Relaxed structures: F-43m CdSe(111)A on P63/mmc WSe2(0001)

4 cells of CdSe(111)A on 7 of WSe2(0001), with [1-10] along [5-4-10]; the film is strained by +1.0% and +1.0% in the plane and −0.9% along its normal. The learned potential PET-MAD placed the film on the substrate, for up to three pairs of terminations. DFT then relaxed up to 6 Å on each side of the interface, with the rest of the substrate held and the rest of the film rigid, and the same atoms of each slab alone.

The interface (28 Cd, 84 Se and 28 W atoms), relaxed in r2SCAN+rVV10:
140
Lattice="-1.6497 8.5719 0 -6.5986 -5.7146 0 0 0 64" pbc="T T F"
Se -6.592 -1.912 7.718
Se -3.293 -1.912 7.718
Se -4.942 0.946 7.718
Se -1.643 0.946 7.718
Se -6.592 3.803 7.718
Se -3.293 3.803 7.718
Se -1.643 6.66 7.718
W -6.595 -3.817 9.382
W -4.945 -0.959 9.382
W -1.646 -0.959 9.382
W -6.595 1.898 9.382
W -3.296 1.898 9.382
W -4.945 4.755 9.382
W -1.646 4.755 9.382
Se -6.595 -1.912 11.042
Se -3.296 -1.912 11.042
Se -4.945 0.945 11.042
Se -1.646 0.945 11.042
Se -6.595 3.803 11.042
Se -3.296 3.803 11.042
Se -1.646 6.66 11.042
Se -6.599 -3.81 14.358
Se -4.949 -0.952 14.358
Se -1.65 -0.952 14.358
Se -6.599 1.905 14.358
Se -3.299 1.905 14.358
Se -4.949 4.762 14.358
Se -1.65 4.762 14.358
W -6.599 -1.905 16.024
W -3.299 -1.905 16.024
W -4.949 0.952 16.024
W -1.65 0.952 16.024
W -6.599 3.81 16.024
W -3.299 3.81 16.024
W -1.65 6.667 16.024
Se -6.599 -3.81 17.691
Se -4.949 -0.952 17.691
Se -1.65 -0.952 17.691
Se -6.599 1.905 17.691
Se -3.299 1.905 17.691
Se -4.949 4.762 17.691
Se -1.65 4.762 17.691
Se -6.599 -1.905 20.9
Se -3.299 -1.905 20.9
Se -4.949 0.952 20.9
Se -1.65 0.952 20.9
Se -6.599 3.81 20.9
Se -3.299 3.81 20.9
Se -1.65 6.667 20.9
W -6.599 -3.81 22.566
W -4.949 -0.952 22.566
W -1.65 -0.952 22.566
W -6.599 1.905 22.566
W -3.299 1.905 22.566
W -4.949 4.762 22.566
W -1.65 4.762 22.566
Se -6.599 -1.905 24.232
Se -3.299 -1.905 24.232
Se -4.949 0.952 24.232
Se -1.65 0.952 24.232
Se -6.599 3.81 24.232
Se -3.299 3.81 24.232
Se -1.65 6.667 24.232
Se -6.621 -3.768 27.497
Se -4.969 -0.907 27.509
Se -1.667 -0.914 27.515
Se -6.618 1.942 27.508
Se -3.325 1.947 27.509
Se -4.968 4.809 27.514
Se -1.676 4.803 27.517
W -6.618 -1.866 29.169
W -3.325 -1.857 29.18
W -4.97 0.994 29.182
W -1.672 0.996 29.169
W -6.622 3.849 29.166
W -3.325 3.844 29.182
W -1.663 6.709 29.182
Se -6.619 -3.77 30.821
Se -4.981 -0.91 30.849
Se -1.662 -0.905 30.842
Se -6.614 1.957 30.848
Se -4.982 4.812 30.84
Se -1.671 4.794 30.843
Se -3.317 1.939 30.851
Cd -3.992 -3.127 34.114
Cd -0.948 -0.443 34.109
Cd -1.824 4.141 34.093
Se -3.511 -0.603 34.246
Se -6.652 -3.614 34.317
Se -7.268 0.721 34.253
Se -4.247 3.283 34.252
Cd -3.378 -0.746 36.899
Cd -7.472 0.68 36.902
Cd -4.182 3.501 36.901
Cd -6.655 -3.611 36.991
Se -5.839 -1.226 37.789
Se -2.533 1.612 37.789
Se -6.652 3.05 37.788
Se -3.365 5.904 37.754
Cd -5.832 -1.226 40.427
Cd -2.533 1.632 40.427
Cd -6.657 3.06 40.427
Cd -3.358 5.918 40.427
Se -4.182 -3.13 41.275
Se -0.883 -0.273 41.275
Se -5.007 1.156 41.275
Se -1.708 4.013 41.275
Cd -4.183 -3.131 43.924
Cd -0.883 -0.273 43.924
Cd -5.008 1.155 43.924
Cd -1.708 4.013 43.924
Se -6.657 -3.606 44.772
Se -3.357 -0.749 44.772
Se -7.482 0.68 44.772
Se -4.182 3.537 44.772
Cd -6.657 -3.607 47.422
Cd -3.358 -0.749 47.422
Cd -7.482 0.679 47.422
Cd -4.183 3.536 47.422
Se -5.832 -1.225 48.269
Se -2.533 1.632 48.269
Se -6.657 3.061 48.269
Se -3.357 5.918 48.269
Cd -5.832 -1.226 50.919
Cd -2.533 1.632 50.919
Cd -6.657 3.06 50.919
Cd -3.358 5.918 50.919
Se -4.181 -3.125 51.701
Se -0.889 -0.274 51.696
Se -5.003 1.152 51.694
Se -1.708 4.011 51.908
Cd -4.119 -2.943 54.326
Cd -1.085 -0.328 54.32
Cd -4.859 0.997 54.315
Cd -1.703 3.997 54.63
Se -6.585 -3.707 55.28
Se -7.444 0.769 55.251
Se -4.29 3.51 55.285
Se -3.358 -0.754 55.483
Cd -6.659 3.04 56.289

The strained slab of F-43m CdSe(111)A alone (28 Cd and 28 Se atoms), relaxed in r2SCAN+rVV10:
56
Lattice="-1.6497 8.5719 0 -6.5986 -5.7146 0 0 0 35.84" pbc="T T F"
Se -6.655 -3.592 6.946
Cd -3.994 -3.087 6.884
Se -3.501 -0.569 6.919
Cd -0.942 -0.426 6.886
Se -7.269 0.735 6.917
Se -4.261 3.322 6.916
Cd -1.835 4.163 6.884
Cd -6.657 -3.597 9.627
Cd -3.375 -0.722 9.567
Cd -7.458 0.692 9.566
Cd -4.194 3.515 9.565
Se -3.361 5.919 10.427
Se -5.834 -1.22 10.46
Se -2.531 1.637 10.46
Se -6.661 3.067 10.46
Cd -5.837 -1.225 13.096
Cd -2.537 1.632 13.096
Cd -6.661 3.061 13.096
Cd -3.362 5.918 13.096
Se -4.187 -3.13 13.944
Se -0.887 -0.272 13.944
Se -5.011 1.156 13.944
Se -1.712 4.014 13.944
Cd -4.187 -3.13 16.594
Cd -0.888 -0.273 16.594
Cd -5.012 1.156 16.594
Cd -1.712 4.013 16.594
Se -6.661 -3.606 17.441
Se -3.362 -0.749 17.441
Se -7.486 0.68 17.441
Se -4.187 3.537 17.441
Cd -6.661 -3.606 20.091
Cd -3.362 -0.749 20.091
Cd -7.486 0.68 20.091
Cd -4.187 3.537 20.091
Se -5.836 -1.225 20.939
Se -2.537 1.633 20.939
Se -6.661 3.061 20.939
Se -3.362 5.918 20.939
Cd -5.837 -1.225 23.588
Cd -2.537 1.632 23.588
Cd -6.661 3.061 23.588
Cd -3.362 5.918 23.588
Se -4.185 -3.125 24.37
Se -0.894 -0.274 24.365
Se -5.007 1.152 24.364
Se -1.712 4.012 24.577
Cd -4.123 -2.943 26.995
Cd -1.09 -0.328 26.989
Cd -4.864 0.997 26.985
Cd -1.708 3.998 27.299
Se -6.589 -3.707 27.949
Se -7.449 0.77 27.921
Se -4.294 3.51 27.954
Se -3.363 -0.753 28.152
Cd -6.664 3.041 28.958

The interface (28 Cd, 84 Se and 28 W atoms), relaxed in r2SCAN+rVV10:
140
Lattice="-1.6497 8.5719 0 -6.5986 -5.7146 0 0 0 64" pbc="T T F"
Se -6.592 -1.912 7.323
Se -3.293 -1.912 7.323
Se -4.942 0.946 7.323
Se -1.643 0.946 7.323
Se -6.592 3.803 7.323
Se -3.293 3.803 7.323
Se -1.643 6.66 7.323
W -6.595 -3.817 8.987
W -4.945 -0.959 8.987
W -1.646 -0.959 8.987
W -6.595 1.898 8.987
W -3.296 1.898 8.987
W -4.945 4.755 8.987
W -1.646 4.755 8.987
Se -6.595 -1.912 10.647
Se -3.296 -1.912 10.647
Se -4.945 0.945 10.647
Se -1.646 0.945 10.647
Se -6.595 3.803 10.647
Se -3.296 3.803 10.647
Se -1.646 6.66 10.647
Se -6.599 -3.81 13.963
Se -4.949 -0.952 13.963
Se -1.65 -0.952 13.963
Se -6.599 1.905 13.963
Se -3.299 1.905 13.963
Se -4.949 4.762 13.963
Se -1.65 4.762 13.963
W -6.599 -1.905 15.63
W -3.299 -1.905 15.63
W -4.949 0.952 15.63
W -1.65 0.952 15.63
W -6.599 3.81 15.63
W -3.299 3.81 15.63
W -1.65 6.667 15.63
Se -6.599 -3.81 17.296
Se -4.949 -0.952 17.296
Se -1.65 -0.952 17.296
Se -6.599 1.905 17.296
Se -3.299 1.905 17.296
Se -4.949 4.762 17.296
Se -1.65 4.762 17.296
Se -6.599 -1.905 20.505
Se -3.299 -1.905 20.505
Se -4.949 0.952 20.505
Se -1.65 0.952 20.505
Se -6.599 3.81 20.505
Se -3.299 3.81 20.505
Se -1.65 6.667 20.505
W -6.599 -3.81 22.171
W -4.949 -0.952 22.171
W -1.65 -0.952 22.171
W -6.599 1.905 22.171
W -3.299 1.905 22.171
W -4.949 4.762 22.171
W -1.65 4.762 22.171
Se -6.599 -1.905 23.837
Se -3.299 -1.905 23.837
Se -4.949 0.952 23.837
Se -1.65 0.952 23.837
Se -6.599 3.81 23.837
Se -3.299 3.81 23.837
Se -1.65 6.667 23.837
Se -6.613 -3.791 27.111
Se -4.953 -0.928 27.128
Se -1.663 -0.935 27.125
Se -6.613 1.911 27.127
Se -3.324 1.929 27.128
Se -4.963 4.782 27.125
Se -1.665 4.781 27.124
W -6.603 -1.891 28.779
W -3.31 -1.887 28.798
W -4.964 0.969 28.803
W -1.665 0.98 28.779
W -6.622 3.821 28.779
W -3.315 3.831 28.797
W -1.665 6.681 28.797
Se -1.663 -0.911 30.444
Se -4.984 4.77 30.445
Se -1.645 4.769 30.446
Se -6.613 -3.791 30.451
Se -4.963 -0.939 30.467
Se -6.618 1.925 30.466
Se -3.31 1.927 30.465
Se -3.314 5.739 33.072
Cd -3.191 -1.101 34.505
Cd -7.649 0.48 34.506
Cd -4.053 3.553 34.504
Se -4.962 0.98 35.09
Cd -6.619 -3.789 35.453
Se -4.145 -3.325 35.675
Se -0.857 -0.446 35.685
Se -1.648 3.844 35.677
Cd -4.963 0.971 37.919
Cd -4.139 -3.314 38.293
Cd -0.837 -0.455 38.301
Cd -1.662 3.827 38.295
Se -5.787 -1.407 39.046
Se -2.487 1.45 39.046
Se -6.612 2.879 39.046
Se -3.312 5.736 39.046
Cd -5.787 -1.408 41.696
Cd -2.487 1.45 41.696
Cd -6.611 2.878 41.696
Cd -3.312 5.736 41.696
Se -6.612 -3.788 42.543
Se -3.312 -0.931 42.543
Se -7.436 0.498 42.543
Se -4.137 3.355 42.543
Cd -6.611 -3.789 45.193
Cd -3.312 -0.931 45.193
Cd -7.436 0.497 45.193
Cd -4.137 3.354 45.193
Se -4.137 -3.312 46.041
Se -0.838 -0.455 46.041
Se -4.962 0.974 46.041
Se -1.663 3.831 46.041
Cd -4.137 -3.312 48.691
Cd -0.838 -0.455 48.691
Cd -4.962 0.973 48.691
Cd -1.662 3.831 48.691
Se -5.787 -1.407 49.538
Se -2.487 1.45 49.538
Se -6.612 2.879 49.538
Se -3.312 5.736 49.538
Cd -5.79 -1.426 52.194
Cd -2.468 1.45 52.193
Cd -6.619 2.887 52.193
Cd -3.31 5.732 52.174
Se -6.608 -3.792 53.004
Se -3.317 -0.926 53.048
Se -7.424 0.496 53.046
Se -4.137 3.34 53.048
Cd -2.965 -1.322 55.639
Cd -3.959 3.843 55.638
Cd -1.339 6.111 55.639
Cd -6.602 -3.788 55.666
Se -4.183 -3.323 56.701
Se -0.81 -0.401 56.701
Se -1.617 3.785 56.707

The strained slab of F-43m CdSe(111)A alone (28 Cd and 28 Se atoms), relaxed in r2SCAN+rVV10:
56
Lattice="-1.6497 8.5719 0 -6.5986 -5.7146 0 0 0 38.4" pbc="T T F"
Se -3.312 5.736 7.304
Cd -3.136 -1.134 8.861
Cd -7.7 0.448 8.862
Cd -4.048 3.61 8.86
Se -4.96 0.978 9.455
Cd -6.613 -3.791 9.911
Se -4.135 -3.309 10.068
Se -0.84 -0.46 10.076
Se -1.661 3.836 10.069
Cd -4.961 0.969 12.263
Cd -4.136 -3.315 12.69
Cd -0.836 -0.457 12.697
Cd -1.661 3.828 12.691
Se -5.785 -1.408 13.429
Se -2.486 1.449 13.429
Se -6.61 2.878 13.429
Se -3.31 5.735 13.429
Cd -5.785 -1.409 16.079
Cd -2.486 1.449 16.079
Cd -6.61 2.877 16.079
Cd -3.31 5.735 16.079
Se -6.61 -3.789 16.926
Se -3.31 -0.932 16.926
Se -7.435 0.497 16.926
Se -4.135 3.354 16.926
Cd -6.61 -3.79 19.576
Cd -3.31 -0.932 19.576
Cd -7.434 0.496 19.576
Cd -4.135 3.354 19.576
Se -4.135 -3.313 20.424
Se -0.836 -0.456 20.424
Se -4.96 0.973 20.424
Se -1.661 3.83 20.424
Cd -4.135 -3.313 23.073
Cd -0.836 -0.456 23.073
Cd -4.96 0.972 23.073
Cd -1.661 3.83 23.073
Se -5.785 -1.408 23.921
Se -2.486 1.449 23.921
Se -6.61 2.878 23.921
Se -3.31 5.735 23.921
Cd -5.788 -1.427 26.576
Cd -2.466 1.449 26.576
Cd -6.617 2.886 26.576
Cd -3.308 5.732 26.557
Se -6.606 -3.793 27.387
Se -3.315 -0.927 27.431
Se -7.422 0.495 27.429
Se -4.136 3.339 27.431
Cd -6.6 -3.789 30.049
Cd -2.964 -1.323 30.022
Cd -3.957 3.842 30.021
Cd -1.338 6.11 30.022
Se -4.181 -3.324 31.084
Se -0.808 -0.402 31.084
Se -1.616 3.784 31.09
